Relaxed structures: amorphous Zn72Mg28 oxide

A learned potential made each cell by melting and quenching, and DFT then relaxed it at 0 K.

A cell of the glass, with its volume free (Mg14O50Zn36), relaxed in r2SCAN+rVV10:
100
Lattice="10.6522 0 0 0 10.6522 0 0 0 10.6522" pbc="T T T"
Mg 6.522 7.401 0.069
O 1.856 4.48 0.246
Zn 3.785 9.12 0.308
O 8.945 1.3 0.652
O 6.112 3.146 0.782
O 10.153 6.672 0.889
Mg 8.045 3.06 1.039
Zn 0.082 4.733 0.993
Zn 0.957 7.968 1.091
O 1.109 10.004 1.078
Zn 7.603 10.602 1.112
O 2.963 1.914 1.423
Zn 5.674 5.138 1.555
Zn 10.112 0.101 1.721
O 6.759 6.787 1.941
Zn 4.784 2.464 2.036
Zn 2.515 0.195 2.201
Zn 8.739 7.298 2.172
O 4.087 9.472 2.174
Mg 2.333 3.557 2.39
O 4.129 4.385 2.496
O 9.447 9.08 2.673
O 6.974 0.129 2.83
O 0.535 4.208 2.767
O 8.117 3.27 2.964
O 1.403 7.556 2.978
Zn 3.176 8.132 3.33
Zn 9.975 2.767 3.35
O 10.157 0.856 3.509
Mg 0.492 5.978 3.647
Mg 5.244 10.348 3.591
O 5.039 1.691 3.827
Zn 7.018 1.929 3.764
O 9.253 6.292 3.763
Mg 6.273 6.955 3.836
Mg 0.409 8.994 3.925
Mg 8.355 10.048 4.046
O 2.164 10.069 4.09
O 2.167 2.562 4.196
Zn 4.391 4.998 4.25
Zn 8.341 4.707 4.455
O 4.237 6.992 4.473
O 6.425 5.124 4.559
Zn 1.077 0.995 4.666
O 7.325 8.368 4.662
Mg 3.788 2.244 5.222
O 9.852 3.559 5.203
Zn 1.237 3.81 5.285
O 7.816 0.989 5.35
O 1.32 5.781 5.417
Zn 8.873 7.346 5.389
O 5.074 9.833 5.557
O 10.175 8.748 5.728
Zn 3.114 10.004 5.908
O 4.151 4.029 5.951
Zn 2.905 6.733 6.053
Zn 9.254 2.099 6.224
O 0.143 0.822 6.343
Zn 6.266 8.328 6.294
Mg 5.885 4.792 6.38
Zn 6.472 0.247 6.461
O 8.816 5.748 6.513
O 3.065 1.153 6.701
O 2.403 8.481 6.855
Zn 10.629 5.217 6.965
O 5.963 6.629 7.09
Zn 9.473 10.231 7.099
O 1.238 3.685 7.282
Zn 0.511 8.075 7.356
O 7.613 9.404 7.491
Zn 1.292 1.749 7.553
Zn 3.091 4.159 7.637
Zn 7.623 5.839 7.971
O 3.195 6.114 8.035
O 8.872 1.661 8.098
O 6.564 4.071 8.08
O 5.862 0.859 8.243
Zn 7.146 2.304 8.269
Mg 3.956 1.085 8.436
O 0.34 6.415 8.49
Mg 3.154 8.407 8.643
Zn 4.964 6.473 8.714
O 10.443 9.407 8.708
O 3.79 2.952 9.045
Zn 6.283 9.764 8.995
Zn 8.78 8.674 9.246
O 3.124 10.267 9.412
O 0.994 1.61 9.482
O 7.996 6.912 9.472
O 5.035 8.338 9.507
Zn 9.828 2.218 9.702
Zn 5.364 3.84 9.739
Zn 1.959 5.968 9.674
Zn 9.605 5.916 9.782
Mg 1.185 10.341 9.802
Mg 2.355 2.7 10.346
O 5.436 5.691 10.36
O 2.344 7.787 10.365
O 9.309 4.013 10.467
O 7.396 9.259 10.53

A cell of the glass, with its volume free (Mg14O50Zn36), relaxed in r2SCAN+rVV10:
100
Lattice="10.6552 0 0 0 10.6552 0 0 0 10.6552" pbc="T T T"
Zn 8.996 3.24 0.084
O 8.68 7.682 0.346
O 8.205 0.013 0.379
O 0.753 9.973 0.483
Zn 6.818 1.324 0.71
Zn 4.574 9.682 0.751
O 10.437 2.134 1.034
O 6.111 8.569 1.124
Zn 1.661 8.238 1.315
Zn 9.887 0.343 1.513
O 3.031 1.875 1.619
Zn 8.844 6.256 1.596
O 8.877 4.409 1.71
O 5.808 5.337 1.682
Mg 7.936 9.105 1.665
Zn 1.981 3.525 1.873
O 2.41 5.577 1.938
O 3.133 9.353 1.941
Zn 1.948 0.313 2.014
Mg 7.032 3.923 2.415
O 6.526 2.021 2.502
Zn 6.102 7.159 2.485
Zn 4.566 2 2.739
Zn 10.007 3.122 2.737
Mg 4.15 5.446 2.753
O 9.181 9.893 2.944
O 7.967 7.375 2.992
O 0.838 7.969 3.01
Zn 1.209 6.084 3.441
O 1.038 3.62 3.61
Mg 4.077 9.058 3.621
O 4.259 3.738 3.724
O 4.622 7.134 3.744
Mg 9.683 8.088 3.747
O 4.694 0.32 3.806
O 1.301 0.562 3.828
Zn 6.585 0.885 4.117
O 9.259 1.954 4.073
O 7.209 4.567 4.255
O 10.014 6.163 4.371
Zn 1.151 9.321 4.424
Zn 8.075 6.186 4.658
Zn 9.131 0.028 4.833
Zn 3.068 0.707 4.82
Zn 2.659 3.826 4.84
Mg 0.464 2.051 5.049
O 2.914 9.318 5.149
Zn 8.348 3.272 5.203
Zn 5.59 3.863 5.19
O 2.213 5.695 5.235
O 10.161 8.922 5.505
O 7.21 10.153 5.451
O 6.611 2.29 5.577
Mg 3.952 6.658 5.569
Mg 0.328 5.308 5.805
O 2.452 2.224 5.913
O 10.001 3.646 6.261
O 10.236 0.88 6.421
O 7.662 7.099 6.359
O 4.915 5.141 6.472
Zn 6.48 8.675 6.558
Zn 6.402 0.788 6.752
Mg 9.39 7.797 6.948
O 4.693 7.905 6.907
Mg 3.431 9.367 6.969
O 4.533 0.335 7.244
Zn 0.253 9.986 7.169
Zn 6.6 5.794 7.349
Mg 9.35 2.171 7.538
O 10.548 6.29 7.507
Mg 3.321 1.824 7.612
O 7.66 4.278 7.821
O 1.728 9.023 7.892
Zn 9.513 4.751 8.01
Zn 3.981 4.704 8.116
O 7.657 1.314 8.179
Zn 1.388 7.154 8.416
O 9.582 9.12 8.444
Zn 6.576 2.891 8.65
O 6.655 9.149 8.594
O 4.579 3.005 8.669
Mg 4.455 7.463 8.808
O 3.022 6.118 8.882
Zn 5.208 10.414 8.986
O 2.234 1.242 9.144
O 9.998 3.182 9.108
Zn 8.203 10.339 9.091
O 6.002 6.331 9.266
O 3.821 9.094 9.635
Zn 2.066 10.018 9.623
Zn 0.896 2.398 9.973
Zn 6.978 7.881 10.047
Zn 10.234 8.505 10.161
Zn 3.636 2.191 10.377
O 1.013 7.199 10.432
O 2.214 3.721 10.533
Zn 6.196 4.95 10.515
O 5.107 0.794 10.609
O 7.031 3.221 10.599
Mg 2.154 5.627 10.63

A cell of the glass, with its volume free (Mg14O50Zn36), relaxed in r2SCAN+rVV10:
100
Lattice="10.6406 0 0 0 10.6406 0 0 0 10.6406" pbc="T T T"
O 5.645 6.339 0.241
O 9.221 0.558 0.44
O 1.504 2.012 0.405
Mg 7.595 2.085 0.384
O 3.714 9.958 0.401
Zn 1.791 5.95 0.588
O 10.563 5.674 0.696
Zn 9.673 7.474 0.763
O 2.972 4.434 0.878
Zn 2.45 8.577 0.881
Zn 6.96 4.942 1.095
Zn 6.609 7.831 1.27
Zn 4.252 5.912 1.641
O 0.532 8.673 1.607
Zn 10.398 10.449 1.681
O 6.04 1.432 1.812
O 8.16 3.527 1.909
O 8.148 6.706 1.895
Zn 4.839 10.515 1.945
Zn 1.911 3.059 2.031
Mg 9.609 4.914 2.228
O 2.964 7.186 2.178
Zn 4.903 2.921 2.307
O 5.499 4.743 2.461
O 5.695 8.821 2.626
O 0.386 3.731 2.945
Zn 7.401 2.138 3.141
Zn 1.047 7.525 3.107
O 0.291 0.665 3.29
O 3.29 2.568 3.348
O 3.613 10.371 3.524
O 10.257 6.311 3.611
Mg 3.907 8.406 3.673
Zn 8.489 7.078 3.879
Zn 10.115 2.372 3.984
Zn 6.582 9.413 4.195
Mg 1.938 0.336 4.317
Zn 6.033 4.588 4.284
O 5.945 2.635 4.398
Zn 0.624 4.98 4.517
Mg 4.518 1.169 4.569
O 8.487 1.387 4.579
O 2.164 7.841 4.579
O 8.412 8.9 4.635
Zn 9.676 10.425 4.671
Zn 3.157 3.562 4.991
O 7.499 5.72 5.022
O 4.92 7.791 5.288
O 5.922 0.027 5.498
O 4.575 5.027 5.49
O 10.219 3.629 5.566
Mg 3.254 6.545 5.667
O 0.704 10.251 5.732
O 2.85 1.496 5.837
Zn 8.529 4.364 5.816
O 1.998 4.853 5.824
Mg 6.861 1.765 5.964
Zn 1.126 8.333 6.107
Mg 6.125 6.53 6.246
Mg 5.385 9.156 6.638
Zn 8.428 8.981 6.712
O 10.126 8.033 7.046
Zn 1.254 0.792 7.139
O 7.888 3.1 7.091
Mg 0.774 3.873 7.107
O 5.334 2.327 7.182
Zn 4.673 4.121 7.207
O 2.567 7.503 7.224
O 6.875 8.049 7.32
Zn 3.899 1.021 7.45
Zn 9.12 1.855 7.921
O 8.946 10.556 7.9
O 5.879 5.546 7.979
O 0.47 2.212 8.128
O 4.376 9.857 8.105
O 0.303 5.269 8.382
Zn 2.036 6.115 8.418
Zn 9.658 6.823 8.425
Zn 10.524 9.443 8.529
Zn 7.368 4.229 8.613
O 3.267 4.579 8.589
Mg 2.893 8.722 8.656
O 1.593 10.206 8.776
Zn 5.585 2.143 9.145
Mg 6.763 7.102 9.105
O 3.676 1.775 9.287
O 8.279 5.818 9.321
O 6.749 0.782 9.729
O 8.931 2.951 9.714
Zn 4.817 5.079 9.689
O 9.48 8.401 9.761
Zn 5.376 10.013 9.799
Mg 8.176 10.024 9.776
Zn 2.649 3.283 9.903
Zn 9.828 4.634 9.882
O 2.386 7.334 9.991
Mg 2.517 0.578 10.183
Zn 10.452 1.851 10.2
O 6.218 3.67 10.208
O 6.744 8.729 10.227

A cell of the glass, with its volume free (Mg14O50Zn36), relaxed in r2SCAN+rVV10:
100
Lattice="10.7323 0 0 0 10.7323 0 0 0 10.7323" pbc="T T T"
O 10.144 7.65 0.048
O 8.77 4.658 0.136
O 1.918 9.041 0.263
Zn 8.217 7.704 0.5
Zn 10.086 3.345 0.614
O 5.646 3.937 0.626
O 1.256 5.497 0.617
Zn 9.215 10.506 0.801
O 2.383 1.654 0.983
Mg 6.11 10.254 1.03
Zn 6.69 2.292 1.115
Mg 1.018 7.409 1.13
Zn 5.211 7.176 1.169
Zn 7.351 4.919 1.444
O 7.904 9.369 1.524
O 3.599 6.16 1.812
O 7.101 6.735 1.813
O 10.636 0.135 2.033
O 5.32 8.8 2.091
Zn 1.581 9.801 2.077
Zn 4.631 4.526 2.214
O 5.705 1.078 2.284
Zn 3.848 1.534 2.406
O 10.648 3.348 2.43
Zn 1.571 4.524 2.371
Zn 1.104 1.721 2.544
O 7.477 3.389 2.627
O 3.203 3.308 2.896
O 1.147 8.042 2.907
Mg 7.032 8.392 3.106
O 3.093 10.54 3.075
Zn 2.831 7.042 3.442
Zn 9.12 3.246 3.71
Zn 4.63 9.503 3.742
Mg 9.932 0.172 3.856
Mg 6.733 1.114 4.057
O 5.079 5.146 4.107
O 1.905 5.4 4.061
Zn 6.486 3.899 4.331
O 0.907 1.106 4.394
O 8.672 1.48 4.44
O 6.425 9.971 4.369
Mg 0.053 7.998 4.501
Zn 3.422 4.21 4.657
O 3.822 8.013 4.773
Mg 2.205 10.37 4.784
O 7.088 7.445 5.042
O 9.391 9.382 4.956
Zn 8.29 6.029 5.306
Zn 5.268 6.769 5.302
O 5.995 2.351 5.408
O 8.143 4.156 5.351
O 10.117 6.463 5.433
Zn 0.748 5.022 5.534
O 1.343 8.887 5.688
Zn 7.543 9.363 5.794
O 3.153 0.61 6.149
Mg 9.559 1.925 6.126
Mg 1.611 2.027 6.055
O 0.169 3.368 6.254
O 3.111 3.39 6.335
Zn 4.48 1.939 6.538
Zn 2.72 7.676 6.569
Zn 10.536 9.724 6.583
O 0.226 0.792 7.049
Mg 6.949 3.15 7.042
O 1.663 6.038 7.054
O 4.421 6.507 7.064
Mg 10.639 6.767 7.303
Zn 3.161 4.938 7.551
Zn 2.562 10.422 7.647
O 7.308 10.115 7.742
O 8.607 2.388 7.783
O 10.039 8.455 7.952
Zn 10.188 3.644 8.051
O 5.529 2.045 8.213
O 6.424 4.672 8.289
O 2.255 8.712 8.346
O 9.789 5.473 8.443
Zn 5.639 6.543 8.546
Zn 8.234 8.61 8.486
Zn 5.827 0.303 8.902
Zn 8.355 0.867 8.905
Zn 0.367 1.091 8.964
O 2.325 0.99 9.065
Zn 7.984 5.298 9.143
Mg 5.255 3.573 9.434
O 3.369 4.168 9.394
O 7.347 7.231 9.42
Mg 0.406 8.948 9.54
O 0.265 2.907 9.734
Zn 3.571 8.519 9.742
O 9.878 10.557 9.735
Zn 2.257 2.748 10.034
O 4.468 6.889 10.084
O 4.736 10.102 10.187
Zn 10.379 5.768 10.26
O 7.257 0.907 10.569
Zn 2.967 0.11 10.691
Mg 3.137 5.591 10.696

A cell of the glass, with its volume free (Mg14O50Zn36), relaxed in r2SCAN+rVV10:
100
Lattice="10.6445 0 0 0 10.6445 0 0 0 10.6445" pbc="T T T"
O 3.053 1.288 0.232
Zn 10.114 2.785 0.401
O 6.145 0.703 0.458
O 1.506 9.614 0.504
Mg 4.014 7.093 0.696
Zn 7.287 7.083 0.694
Zn 3.481 10.017 0.744
Zn 1.847 4.897 0.874
O 7.996 5.244 0.944
Zn 4.618 2.115 1.022
Zn 7.929 1.368 1.188
O 0.219 6.211 1.207
Zn 1.304 0.777 1.286
Zn 6.163 4.494 1.517
Mg 0.91 8.043 1.536
O 10.08 1.32 1.598
O 5.565 6.351 1.566
O 7.313 8.61 2.042
Zn 6.158 10.141 2.066
O 2.713 7.449 2.181
O 2.717 4.152 2.433
Mg 9.424 5.495 2.445
O 5.539 2.929 2.53
O 4.324 10.158 2.525
O 7.715 0.742 3.029
O 10.532 8.946 3.019
O 1.941 0.997 3.083
Mg 6.392 7.204 3.118
Zn 2.312 5.879 3.342
Zn 8.632 9.437 3.258
O 9.279 3.604 3.395
Zn 9.545 1.673 3.54
Zn 3.612 8.53 3.504
Zn 2.009 2.802 3.667
O 7.947 6.223 3.677
O 0.407 5.928 3.798
Mg 4.478 3.905 3.942
Zn 6.342 1.826 4.104
Zn 0.938 10.3 4.059
Mg 3.708 0.519 4.174
Zn 7.768 4.42 4.372
Zn 0.151 7.647 4.432
O 5.184 7.908 4.424
O 3.668 2.362 4.817
O 3.539 5.469 4.799
O 2.62 9.597 4.839
Zn 10.41 4.469 4.896
O 6.226 3.594 5.025
O 8.074 8.884 5.029
O 10.196 0.576 5.118
O 5.576 0.399 5.177
O 1.178 3.341 5.318
Mg 6.186 9.227 5.404
Mg 8.007 6.873 5.581
Zn 4.519 6.763 5.925
O 9.008 5.186 5.963
Zn 2.398 4.754 6.206
O 0.352 8.18 6.197
Zn 0.493 1.749 6.356
Zn 9.464 9.486 6.394
Zn 2.136 8.856 6.549
O 6.3 6.292 6.59
Zn 3.64 2.437 6.723
Zn 5.853 4.378 6.806
Zn 5.786 0.44 7.129
O 3.238 7.352 7.311
O 8.63 7.751 7.291
O 5.683 9.053 7.343
Mg 8.653 4.031 7.436
O 3.962 4.307 7.411
Zn 10.164 6.496 7.358
O 1.062 5.267 7.517
O 9.836 2.541 7.629
O 1.908 2.082 7.697
Mg 6.826 7.568 7.955
O 4.641 1.563 8.209
O 6.936 3.571 8.157
O 2.513 9.886 8.214
Zn 0.777 3.519 8.385
Zn 4.093 8.742 8.428
O 9.975 10.143 8.373
O 7.171 0.449 8.513
Zn 8.949 1.152 8.604
Zn 2.075 6.517 8.654
Mg 2.93 1.004 8.921
O 8.994 5.324 8.853
Zn 9.179 8.472 9.036
O 0.362 7.516 9.223
Mg 6.276 2.061 9.293
Mg 4.179 4.375 9.318
Zn 0.967 9.445 9.276
O 7.411 8.142 9.765
Zn 6.363 9.814 9.825
Mg 7.663 4.288 9.884
O 3.101 5.775 10.173
Zn 10.187 5.833 10.159
O 8.355 2.431 10.288
O 0.699 3.917 10.284
O 4.579 8.764 10.331
O 5.526 3.594 10.463

A cell of the glass, with its volume free (Mg14O50Zn36), relaxed in r2SCAN+rVV10:
100
Lattice="10.6517 0 0 0 10.6517 0 0 0 10.6517" pbc="T T T"
Zn 8.945 10.539 0.007
Zn 3.021 0.843 0.262
O 6.553 3.684 0.345
Zn 6.833 5.684 0.307
O 2.224 7.43 0.343
O 9.189 1.908 0.552
Mg 4.559 3.806 0.727
O 7.336 9.816 0.657
O 4.814 5.975 0.784
Mg 0.406 8.219 0.855
O 2.454 4.325 1.014
O 4.408 10.244 1.094
O 10.376 9.96 1.345
Zn 7.87 2.924 1.639
O 1.846 1.286 1.731
Zn 0.083 4.89 1.662
Zn 2.822 6.046 1.653
O 7.437 6.901 1.7
Zn 10.581 1.304 1.76
O 0.047 6.928 2.308
Zn 7.275 8.867 2.271
Zn 5.173 0.961 2.385
O 4.362 2.766 2.363
O 8.88 4.377 2.485
Mg 5.688 6.603 2.496
Mg 2.422 2.986 2.627
Zn 4.114 8.947 2.555
Zn 8.858 6.339 2.858
O 6.873 1.819 2.96
O 3.281 7.167 3.147
O 0.869 4.099 3.249
Zn 10.112 9.79 3.242
Zn 2.265 0.25 3.352
O 5.729 8.296 3.489
Mg 5.707 3.332 3.628
Zn 1.361 7.45 3.644
O 9.921 1.506 3.723
O 5.612 5.268 3.846
O 8.315 9.645 3.773
O 4.164 10.499 3.873
Mg 9.682 3.518 4.034
O 1.177 9.424 4.027
Mg 8.072 0.913 4.186
O 2.34 1.934 4.424
Mg 4.265 6.368 4.819
O 8.532 6.675 4.781
Zn 1.478 4.814 4.883
Zn 7.1 5.43 5.116
Zn 0.639 1.747 5.245
Mg 4.987 9.212 5.232
O 5.172 2.678 5.341
O 7.995 3.646 5.278
Zn 8.038 8.529 5.327
Zn 3.87 1.288 5.356
O 1.041 6.764 5.423
O 3.113 5.095 5.805
O 0.146 3.577 5.871
Mg 0.928 9.211 5.973
O 7.774 0.818 6.186
Mg 9.914 6.794 6.15
O 4.004 7.783 6.171
Zn 6.781 2.48 6.401
Zn 4.516 4.099 6.547
O 6.555 8.838 6.462
O 0.561 0.42 6.585
O 9.69 8.725 6.558
O 5.915 5.653 6.685
O 4.424 0.116 6.809
Zn 9.072 3.889 6.876
Mg 2.464 6.733 6.908
Zn 9.301 0.078 7.07
Zn 6.413 10.519 7.344
Zn 5.651 7.423 7.496
Zn 0.86 4.328 7.58
O 9.87 5.546 7.596
O 1.712 8.453 7.625
O 5.572 3.13 7.923
Zn 3.373 9.409 7.949
Zn 6.727 4.719 8.246
Zn 1.006 0.905 8.462
Zn 4.324 1.48 8.485
O 8.269 3.266 8.526
O 2.24 5.39 8.491
Zn 10.641 8.826 8.478
O 0.832 2.805 8.849
O 9.898 10.595 8.947
O 4.848 8.458 9.041
O 2.719 0.258 9.079
O 6.133 0.642 9.075
O 7.231 6.261 9.193
Mg 9.152 6.129 9.328
Zn 6.783 2.385 9.551
Zn 9.79 3.14 9.828
Zn 2.278 3.689 9.824
Zn 1.128 6.275 9.779
O 10.292 7.596 9.841
O 3.82 2.527 10.065
Zn 3.996 7.32 10.254
Mg 5.734 9.827 10.296
O 10.333 4.939 10.444
